Orthorhombic Fr4AuBr3 from first principles

The starting structure is a guess, made by putting other elements into another crystal's structure, with its cell estimated from like compounds, by learned potentials and a fit to DFT's volumes.

We optimised the atoms and lattice with plane-wave HSE06 in our DFT code, keeping the symmetry. For comparison we relaxed it with r2SCAN (our DFT code), r2SCAN+SOC (our DFT code) and the machine-learned potential PET-MAD-S 1.6.

Computing times, on virtual CPUs of a shared AMD EPYC server
Method | k-points | One run
HSE06 (our DFT code) | 3×3×5 | 2 min on 4 CPUs
r2SCAN (our DFT code) | 3×3×5 | 61 s on 1 CPU
r2SCAN+SOC (our DFT code) | 3×3×5 | 56 s on 2 CPUs
MS0 (VASP) | 3×3×5 | not given
r2SCANh (our DFT code) | 2×2×3 | 64 s on 2 CPUs
PET-MAD-S 1.6 | n/a | under 1 s on 1 CPU
One run is the wall time to compute the 8-atom cell from scratch, at fixed geometry with those k-points, plus any analysis of its bands, orbitals and charges, which differs between methods. Semilocal runs correct the energies, forces and stresses of r2SCANh (our DFT code) for a coarse k-mesh, and a single run's time leaves them out.

The formation energy's elemental references include the Br2 molecule.

The crystal is orthorhombic (Cmmm). Its primitive cell in POSCAR format:
Fr4AuBr3
1.0
5.3169 -7.5095 0
5.3169 7.5095 0
0 0 5.3074
Br Au Fr
3 1 4
Direct
0 0 0.5
0 0.5 0
0.5 0 0
0.5 0.5 0.5
0.2495 0.2495 0
0.7505 0.7505 0
0.7498 0.2502 0.5
0.2502 0.7498 0.5

At 0 K, HSE06 finds no imaginary vibration at the zone centre, though PBEsol in our DFT code finds a vibration that is very soft or unstable.

Property | Method and value
Band gap (eV) | HSE06 gives 3.61, r2SCAN gives 3.45, r2SCAN+SOC gives 3.37
Formation energy (eV/atom) | HSE06 gives −1.465, r2SCAN gives −1.594, r2SCAN+SOC gives −1.580, PET-MAD-S 1.6 gives −1.534
Volume per atom (Å³) | HSE06 gives 52.98, r2SCAN gives 51.63, r2SCAN+SOC gives 51.22, PET-MAD-S 1.6 gives 49.31
Bulk modulus (GPa) | PET-MAD-S 1.6 gives 12
Harmonic-mean electron mass (m_e) | r2SCAN gives 0.564, r2SCAN+SOC gives 0.576
Harmonic-mean hole mass (m_e) | r2SCAN gives 1.72, r2SCAN+SOC gives 1.58

In HSE06 the gap is indirect.